Relaxed structures: Sr2Bi2O2S3

In Sr2Bi2O2S3, one S atom in 9 (10-fold site) was replaced by P, Cl or Sb. All runs used one cell of 27 atoms, in which the atoms and the lattice relaxed.

Sr2Bi2O2S3 (C2/m), relaxed in N12 (VASP):
{"group": "C2/m", "cell": {"a": 13.05, "b": 3.952, "c": 9.488, "beta": 124.53}, "sites": [["Bi", "4i", 0.1921, 0.5, 0.1348], ["O", "4i", 0.1875, 0.5, 0.3498], ["S", "2a", 0, 0, 0], ["S", "4i", 0.1298, 0.5, 0.7179], ["Sr", "4i", 0.0987, 0, 0.3896]]}

Sr2Bi2O2S3 (C2/m), relaxed in r2SCAN+D3(BJ) (our DFT code):
{"group": "C2/m", "cell": {"a": 13.037, "b": 3.961, "c": 9.407, "beta": 123.94}, "sites": [["Bi", "4i", 0.1918, 0.5, 0.1335], ["O", "4i", 0.1867, 0.5, 0.3488], ["S", "2a", 0, 0, 0], ["S", "4i", 0.1287, 0.5, 0.7137], ["Sr", "4i", 0.0978, 0, 0.3923]]}

P substituting for S (10-fold site) in Sr2Bi2O2S3 (C2/m), 1 in 9, relaxed in r2SCAN (our DFT code):
{"group": "C2/m", "cell": {"a": 13.143, "b": 11.917, "c": 9.533, "beta": 124.35}, "sites": [["Bi", "4i", 0.1952, 0.5, 0.1386], ["Bi", "8j", 0.1863, 0.1625, 0.1329], ["O", "4i", 0.186, 0.5, 0.3475], ["O", "8j", 0.1879, 0.1674, 0.351], ["P", "2a", 0, 0, 0], ["S", "4g", 0, 0.333, 0], ["S", "4i", 0.1298, 0.5, 0.7131], ["S", "8j", 0.1275, 0.1654, 0.7093], ["Sr", "4i", 0.0983, 0, 0.3933], ["Sr", "8j", 0.0981, 0.3331, 0.3915]]}

P substituting for S (10-fold site) in Sr2Bi2O2S3 (C2/m), 1 in 9, relaxed in PBEsol (our DFT code):
{"group": "C2/m", "cell": {"a": 13.037, "b": 11.823, "c": 9.382, "beta": 124.48}, "sites": [["Bi", "4i", 0.194, 0.5, 0.1334], ["Bi", "8j", 0.1858, 0.1628, 0.1275], ["O", "4i", 0.1863, 0.5, 0.3484], ["O", "8j", 0.1882, 0.1674, 0.3512], ["P", "2a", 0, 0, 0], ["S", "4g", 0, 0.3335, 0], ["S", "4i", 0.1287, 0.5, 0.7177], ["S", "8j", 0.1264, 0.1659, 0.7127], ["Sr", "4i", 0.0988, 0, 0.3926], ["Sr", "8j", 0.0989, 0.333, 0.3911]]}

P substituting for S (10-fold site) in Sr2Bi2O2S3 (C2/m), 1 in 9, relaxed in N12 (VASP):
{"group": "C2/m", "cell": {"a": 13.043, "b": 11.825, "c": 9.487, "beta": 124.61}, "sites": [["Bi", "4i", 0.1955, 0.5, 0.1375], ["Bi", "8j", 0.1853, 0.1616, 0.1309], ["O", "4i", 0.1859, 0.5, 0.3477], ["O", "8j", 0.1879, 0.167, 0.3512], ["P", "2a", 0, 0, 0], ["S", "4g", 0, 0.3315, 0], ["S", "4i", 0.1298, 0.5, 0.7159], ["S", "8j", 0.1282, 0.1645, 0.7137], ["Sr", "4i", 0.0984, 0, 0.3924], ["Sr", "8j", 0.0988, 0.333, 0.3905]]}

P substituting for S (10-fold site) in Sr2Bi2O2S3 (C2/m), 1 in 9, relaxed in r2SCAN+D3(BJ) (our DFT code):
{"group": "C2/m", "cell": {"a": 13.041, "b": 11.86, "c": 9.411, "beta": 124.09}, "sites": [["Bi", "4i", 0.1948, 0.5, 0.1357], ["Bi", "8j", 0.1859, 0.1625, 0.1297], ["O", "4i", 0.1859, 0.5, 0.3473], ["O", "8j", 0.1877, 0.1675, 0.3503], ["P", "2a", 0, 0, 0], ["S", "4g", 0, 0.3333, 0], ["S", "4i", 0.1291, 0.5, 0.7142], ["S", "8j", 0.1268, 0.1657, 0.7103], ["Sr", "4i", 0.0981, 0, 0.3941], ["Sr", "8j", 0.098, 0.3331, 0.3926]]}

P substituting for S (10-fold site) in Sr2Bi2O2S3 (C2/m), 1 in 9, relaxed in HSE06 (our DFT code):
{"group": "C2/m", "cell": {"a": 13.147, "b": 11.867, "c": 9.577, "beta": 124.55}, "sites": [["Bi", "4i", 0.1959, 0.5, 0.1409], ["Bi", "8j", 0.1862, 0.1627, 0.1345], ["O", "4i", 0.1861, 0.5, 0.347], ["O", "8j", 0.1877, 0.1674, 0.3502], ["P", "2a", 0, 0, 0], ["S", "4g", 0, 0.3328, 0], ["S", "4i", 0.1306, 0.5, 0.7123], ["S", "8j", 0.1279, 0.1651, 0.7073], ["Sr", "4i", 0.0982, 0, 0.3928], ["Sr", "8j", 0.0983, 0.3332, 0.3915]]}

Cl substituting for S (10-fold site) in Sr2Bi2O2S3 (C2/m), 1 in 9, relaxed in r2SCAN (our DFT code):
{"group": "C2/m", "cell": {"a": 13.107, "b": 12.093, "c": 9.465, "beta": 123.4}, "sites": [["Bi", "4i", 0.1844, 0.5, 0.1271], ["Bi", "8j", 0.2071, 0.174, 0.1465], ["Cl", "2a", 0, 0, 0], ["O", "4i", 0.1843, 0.5, 0.3468], ["O", "8j", 0.1889, 0.1659, 0.3502], ["S", "4g", 0, 0.3348, 0], ["S", "4i", 0.1286, 0.5, 0.713], ["S", "8j", 0.127, 0.1672, 0.7072], ["Sr", "4i", 0.1055, 0, 0.3988], ["Sr", "8j", 0.0977, 0.3327, 0.3884]]}

Cl substituting for S (10-fold site) in Sr2Bi2O2S3 (C2/m), 1 in 9, relaxed in PBEsol (our DFT code):
{"group": "C2/m", "cell": {"a": 13.045, "b": 11.917, "c": 9.32, "beta": 123.59}, "sites": [["Bi", "4i", 0.1848, 0.5, 0.1228], ["Bi", "8j", 0.2038, 0.1731, 0.1393], ["Cl", "2a", 0, 0, 0], ["O", "4i", 0.1846, 0.5, 0.3472], ["O", "8j", 0.1883, 0.1656, 0.3498], ["S", "4g", 0, 0.3328, 0], ["S", "4i", 0.1261, 0.5, 0.714], ["S", "8j", 0.126, 0.166, 0.7097], ["Sr", "4i", 0.1054, 0, 0.4], ["Sr", "8j", 0.0985, 0.3329, 0.3896]]}

Cl substituting for S (10-fold site) in Sr2Bi2O2S3 (C2/m), 1 in 9, relaxed in N12 (VASP):
{"group": "C2/m", "cell": {"a": 13.027, "b": 12.004, "c": 9.434, "beta": 123.67}, "sites": [["Bi", "4i", 0.1833, 0.5, 0.1254], ["Bi", "8j", 0.2074, 0.174, 0.1458], ["Cl", "2a", 0, 0, 0], ["O", "4i", 0.1842, 0.5, 0.3471], ["O", "8j", 0.1895, 0.1658, 0.3511], ["S", "4g", 0, 0.335, 0], ["S", "4i", 0.1289, 0.5, 0.7185], ["S", "8j", 0.1273, 0.1676, 0.7104], ["Sr", "4i", 0.1067, 0, 0.399], ["Sr", "8j", 0.0981, 0.3324, 0.3871]]}

Cl substituting for S (10-fold site) in Sr2Bi2O2S3 (C2/m), 1 in 9, relaxed in r2SCAN+D3(BJ) (our DFT code):
{"group": "C2/m", "cell": {"a": 13.049, "b": 11.947, "c": 9.355, "beta": 123.08}, "sites": [["Bi", "4i", 0.1854, 0.5, 0.125], ["Bi", "8j", 0.2063, 0.1739, 0.1427], ["Cl", "2a", 0, 0, 0], ["O", "4i", 0.1851, 0.5, 0.3463], ["O", "8j", 0.1883, 0.166, 0.3486], ["S", "4g", 0, 0.3342, 0], ["S", "4i", 0.1264, 0.5, 0.7103], ["S", "8j", 0.1253, 0.1669, 0.7062], ["Sr", "4i", 0.1044, 0, 0.3995], ["Sr", "8j", 0.0977, 0.3331, 0.3905]]}

Cl substituting for S (10-fold site) in Sr2Bi2O2S3 (C2/m), 1 in 9, relaxed in HSE06 (our DFT code):
{"group": "C2/m", "cell": {"a": 13.01, "b": 12.269, "c": 9.554, "beta": 124.24}, "sites": [["Bi", "4i", 0.1847, 0.5, 0.1312], ["Bi", "8j", 0.2067, 0.1729, 0.1489], ["Cl", "2a", 0, 0, 0], ["O", "4i", 0.1835, 0.5, 0.347], ["O", "8j", 0.1892, 0.1657, 0.3507], ["S", "4g", 0, 0.3343, 0], ["S", "4i", 0.1317, 0.5, 0.72], ["S", "8j", 0.1311, 0.1662, 0.713], ["Sr", "4i", 0.1053, 0, 0.3946], ["Sr", "8j", 0.0969, 0.3323, 0.3833]]}

Sb substituting for S (10-fold site) in Sr2Bi2O2S3 (C2/m), 1 in 9, spin-polarized, relaxed in r2SCAN (our DFT code):
{"group": "C2/m", "cell": {"a": 13.03, "b": 12.032, "c": 9.576, "beta": 122.32}, "sites": [["Bi", "4i", 0.1904, 0.5, 0.1317], ["Bi", "8j", 0.2039, 0.17, 0.1489], ["O", "4i", 0.1791, 0.5, 0.3394], ["O", "8j", 0.1945, 0.1673, 0.3581], ["S", "4g", 0, 0.3313, 0], ["S", "4i", 0.1255, 0.5, 0.711], ["S", "8j", 0.1238, 0.1572, 0.7076], ["Sb", "2a", 0, 0, 0], ["Sr", "4i", 0.1115, 0, 0.4186], ["Sr", "8j", 0.0957, 0.3314, 0.3861]]}

Sb substituting for S (10-fold site) in Sr2Bi2O2S3 (C2/m), 1 in 9, spin-polarized, relaxed in PBEsol (our DFT code):
{"group": "C2/m", "cell": {"a": 12.975, "b": 11.914, "c": 9.468, "beta": 122.94}, "sites": [["Bi", "4i", 0.19, 0.5, 0.1294], ["Bi", "8j", 0.2024, 0.1695, 0.1442], ["O", "4i", 0.1798, 0.5, 0.3414], ["O", "8j", 0.1952, 0.1675, 0.3587], ["S", "4g", 0, 0.3312, 0], ["S", "4i", 0.1246, 0.5, 0.7167], ["S", "8j", 0.1228, 0.1585, 0.7067], ["Sb", "2a", 0, 0, 0], ["Sr", "4i", 0.1099, 0, 0.4128], ["Sr", "8j", 0.0965, 0.331, 0.3854]]}

Sb substituting for S (10-fold site) in Sr2Bi2O2S3 (C2/m), 1 in 9, spin-polarized, relaxed in N12 (VASP):
{"group": "C2/m", "cell": {"a": 12.972, "b": 11.925, "c": 9.569, "beta": 122.95}, "sites": [["Bi", "4i", 0.1909, 0.5, 0.1323], ["Bi", "8j", 0.2029, 0.169, 0.1483], ["O", "4i", 0.1796, 0.5, 0.3404], ["O", "8j", 0.1953, 0.1673, 0.3594], ["S", "4g", 0, 0.3309, 0], ["S", "4i", 0.1263, 0.5, 0.7167], ["S", "8j", 0.1244, 0.1578, 0.7092], ["Sb", "2a", 0, 0, 0], ["Sr", "4i", 0.1105, 0, 0.414], ["Sr", "8j", 0.0962, 0.3312, 0.3843]]}

Sb substituting for S (10-fold site) in Sr2Bi2O2S3 (C2/m), 1 in 9, spin-polarized, relaxed in r2SCAN+D3(BJ) (our DFT code):
{"group": "C2/m", "cell": {"a": 12.927, "b": 11.967, "c": 9.455, "beta": 122.02}, "sites": [["Bi", "4i", 0.19, 0.5, 0.129], ["Bi", "8j", 0.2037, 0.1702, 0.1456], ["O", "4i", 0.1789, 0.5, 0.3392], ["O", "8j", 0.1941, 0.1673, 0.3573], ["S", "4g", 0, 0.3314, 0], ["S", "4i", 0.1249, 0.5, 0.7116], ["S", "8j", 0.1229, 0.1572, 0.7084], ["Sb", "2a", 0, 0, 0], ["Sr", "4i", 0.1113, 0, 0.4192], ["Sr", "8j", 0.0956, 0.3313, 0.3875]]}

Sb substituting for S (10-fold site) in Sr2Bi2O2S3 (C2/m), 1 in 9, spin-polarized, relaxed in HSE06 (our DFT code):
{"group": "C2/m", "cell": {"a": 13.005, "b": 12.016, "c": 9.616, "beta": 122.43}, "sites": [["Bi", "4i", 0.1907, 0.5, 0.1326], ["Bi", "8j", 0.2046, 0.1705, 0.1507], ["O", "4i", 0.1786, 0.5, 0.3378], ["O", "8j", 0.1947, 0.1669, 0.3576], ["S", "4g", 0, 0.3305, 0], ["S", "4i", 0.1265, 0.5, 0.7128], ["S", "8j", 0.1244, 0.1558, 0.7082], ["Sb", "2a", 0, 0, 0], ["Sr", "4i", 0.1125, 0, 0.4211], ["Sr", "8j", 0.0956, 0.3312, 0.3845]]}
